Relaxed structures: P63/mmc MoS2(0001) on F-43m CdSe(111)A

7 cells of MoS2(0001) on 4 of CdSe(111)A, with [41-50] along [10-1]; the film is strained by +2.9% and +2.9% in the plane and −1.0% along its normal. The learned potential PET-MAD placed the film on the substrate, for up to three pairs of terminations. DFT then relaxed up to 6 Å on each side of the interface, with the rest of the substrate held and the rest of the film rigid, and the same atoms of each slab alone.

The interface (28 Cd, 28 Mo, 56 S and 28 Se atoms), relaxed in r2SCAN+rVV10:
140
Lattice="8.6421 0 0 -4.3211 7.4843 0 0 0 61.44" pbc="T T F"
Se 4.333 2.441 6.862
Se -2.095 6.274 6.867
Se 2.122 6.269 6.867
Cd 4.337 0.007 7.935
Cd 2.609 3.998 7.961
Cd 6.061 3.998 7.954
Cd 4.332 6.992 7.955
Se 0.007 0.017 10.546
Se -2.147 3.741 10.548
Se 2.156 3.742 10.549
Se 4.327 0.004 10.591
Cd 2.181 1.246 11.438
Cd 6.475 1.244 11.437
Cd 0.003 5.009 11.438
Cd 4.327 4.996 11.452
Se 2.161 1.247 14.087
Se 6.482 1.247 14.087
Se 0 4.989 14.087
Se 4.321 4.989 14.087
Cd 0 2.495 14.969
Cd 4.321 2.495 14.969
Cd -2.16 6.237 14.969
Cd 2.16 6.237 14.969
Se 0 2.495 17.616
Se 4.321 2.495 17.616
Se -2.16 6.237 17.616
Se 2.16 6.237 17.616
Cd 0 0 18.498
Cd 4.321 0 18.498
Cd -2.16 3.742 18.498
Cd 2.161 3.742 18.498
Se 0 0 21.144
Se 4.321 0 21.144
Se -2.16 3.742 21.144
Se 2.161 3.742 21.144
Cd 2.161 1.247 22.026
Cd 6.482 1.247 22.026
Cd 0 4.989 22.026
Cd 4.321 4.989 22.026
Se 2.161 1.247 24.672
Se 6.482 1.247 24.672
Se 0 4.989 24.672
Se 4.321 4.989 24.672
Cd 2.162 6.237 25.449
Cd 4.322 2.493 25.458
Cd -2.158 6.236 25.456
Cd 0.003 2.493 25.817
Se 4.332 2.502 28.07
Se -2.187 6.248 28.068
Se 2.165 6.208 28.058
Cd 0.002 7.475 28.317
Se -0.008 2.496 28.663
Cd 2.336 3.818 29.282
Cd 6.315 3.858 29.281
Cd 4.295 7.289 29.281
Se 4.316 4.989 30.717
S 4.318 0 33.201
S 7.402 1.063 33.188
S 1.855 2.139 33.188
S 4.94 3.188 33.21
S -0.625 4.281 33.188
S 2.447 5.351 33.211
S -3.077 6.429 33.209
Mo 2.47 0.362 34.739
Mo 5.556 1.419 34.739
Mo -0.002 2.494 34.71
Mo 3.085 3.568 34.721
Mo -2.478 4.632 34.721
Mo 0.607 5.702 34.738
Mo 3.705 6.768 34.722
S 7.416 1.069 36.248
S 1.843 2.149 36.247
S -0.627 4.267 36.247
S 4.933 3.208 36.255
S 2.467 5.347 36.255
S -3.09 6.413 36.256
S -0.003 7.483 36.264
S 2.465 0.354 39.351
S 5.551 1.423 39.351
S -0.004 2.492 39.351
S 3.082 3.562 39.351
S -2.473 4.631 39.351
S 0.613 5.7 39.351
S 3.7 6.769 39.351
Mo 7.403 1.067 40.881
Mo 1.847 2.136 40.881
Mo 4.934 3.205 40.881
Mo -0.622 4.274 40.881
Mo 2.465 5.343 40.881
Mo -3.091 6.413 40.881
Mo -0.004 7.482 40.881
S 2.466 0.353 42.413
S 5.552 1.423 42.413
S -0.004 2.492 42.413
S 3.083 3.561 42.413
S -2.473 4.63 42.413
S 0.614 5.699 42.413
S 3.7 6.768 42.413
S 4.299 0.014 45.499
S 7.385 1.083 45.499
S 1.829 2.152 45.499
S 4.916 3.221 45.499
S -0.64 4.291 45.499
S 2.447 5.36 45.499
S -3.109 6.429 45.499
Mo 2.448 0.371 47.03
Mo 5.534 1.44 47.03
Mo -0.022 2.509 47.03
Mo 3.065 3.578 47.03
Mo -2.491 4.647 47.03
Mo 0.596 5.717 47.03
Mo 3.682 6.786 47.03
S 4.3 0.013 48.561
S 7.387 1.083 48.561
S 1.831 2.152 48.561
S 4.918 3.221 48.561
S -0.638 4.29 48.561
S 2.448 5.359 48.561
S -3.107 6.429 48.561
S 2.447 0.373 51.599
S 5.533 1.442 51.599
S -0.023 2.511 51.599
S 3.064 3.581 51.599
S -2.492 4.65 51.599
S 0.595 5.719 51.599
S 3.681 6.788 51.599
Mo 4.299 0.016 53.131
Mo 7.386 1.085 53.131
Mo 1.83 2.154 53.131
Mo 4.917 3.223 53.131
Mo -0.639 4.293 53.131
Mo 2.447 5.362 53.131
Mo -3.108 6.431 53.131
S 2.448 0.373 54.662
S 5.534 1.442 54.662
S -0.021 2.511 54.662
S 3.065 3.581 54.662
S -2.49 4.65 54.662
S 0.596 5.719 54.662
S 3.682 6.788 54.662

The strained slab of P63/mmc MoS2(0001) alone (28 Mo and 56 S atoms), relaxed in r2SCAN+rVV10:
84
Lattice="8.6421 0 0 -4.3211 7.4843 0 0 0 34.56" pbc="T T F"
S 7.403 1.066 6.56
S 1.847 2.135 6.56
S 4.934 3.204 6.56
S -0.622 4.274 6.56
S 2.465 5.343 6.56
S -3.091 6.412 6.56
S -0.005 7.481 6.56
Mo 2.465 0.353 8.086
Mo 5.552 1.422 8.086
Mo -0.004 2.491 8.086
Mo 3.083 3.56 8.086
Mo -2.473 4.63 8.086
Mo 0.613 5.699 8.086
Mo 3.7 6.768 8.086
S 7.403 1.066 9.613
S 1.847 2.135 9.613
S 4.934 3.204 9.613
S -0.622 4.274 9.613
S 2.465 5.343 9.613
S -3.091 6.412 9.613
S -0.005 7.481 9.613
S 2.464 0.353 12.673
S 5.55 1.422 12.673
S -0.006 2.491 12.673
S 3.081 3.56 12.673
S -2.475 4.629 12.673
S 0.612 5.699 12.673
S 3.698 6.768 12.673
Mo 7.402 1.065 14.204
Mo 1.846 2.134 14.204
Mo 4.932 3.204 14.204
Mo -0.623 4.273 14.204
Mo 2.463 5.342 14.204
Mo -3.092 6.411 14.204
Mo -0.006 7.48 14.204
S 2.464 0.352 15.735
S 5.551 1.421 15.735
S -0.005 2.49 15.735
S 3.081 3.559 15.735
S -2.474 4.628 15.735
S 0.612 5.698 15.735
S 3.699 6.767 15.735
S 4.297 0.012 18.822
S 7.384 1.082 18.822
S 1.828 2.151 18.822
S 4.915 3.22 18.822
S -0.641 4.289 18.822
S 2.445 5.358 18.822
S -3.11 6.428 18.822
Mo 2.446 0.369 20.352
Mo 5.533 1.438 20.352
Mo -0.023 2.508 20.352
Mo 3.064 3.577 20.352
Mo -2.492 4.646 20.352
Mo 0.594 5.715 20.352
Mo 3.681 6.784 20.352
S 4.299 0.012 21.884
S 7.385 1.081 21.884
S 1.83 2.15 21.884
S 4.916 3.22 21.884
S -0.639 4.289 21.884
S 2.447 5.358 21.884
S -3.109 6.427 21.884
S 2.445 0.372 24.921
S 5.532 1.441 24.921
S -0.024 2.51 24.921
S 3.063 3.579 24.921
S -2.493 4.648 24.921
S 0.593 5.718 24.921
S 3.68 6.787 24.921
Mo 4.298 0.014 26.453
Mo 7.384 1.084 26.453
Mo 1.829 2.153 26.453
Mo 4.915 3.222 26.453
Mo -0.64 4.291 26.453
Mo 2.446 5.36 26.453
Mo -3.11 6.429 26.453
S 2.446 0.371 27.984
S 5.533 1.441 27.984
S -0.023 2.51 27.984
S 3.064 3.579 27.984
S -2.492 4.648 27.984
S 0.595 5.717 27.984
S 3.681 6.787 27.984
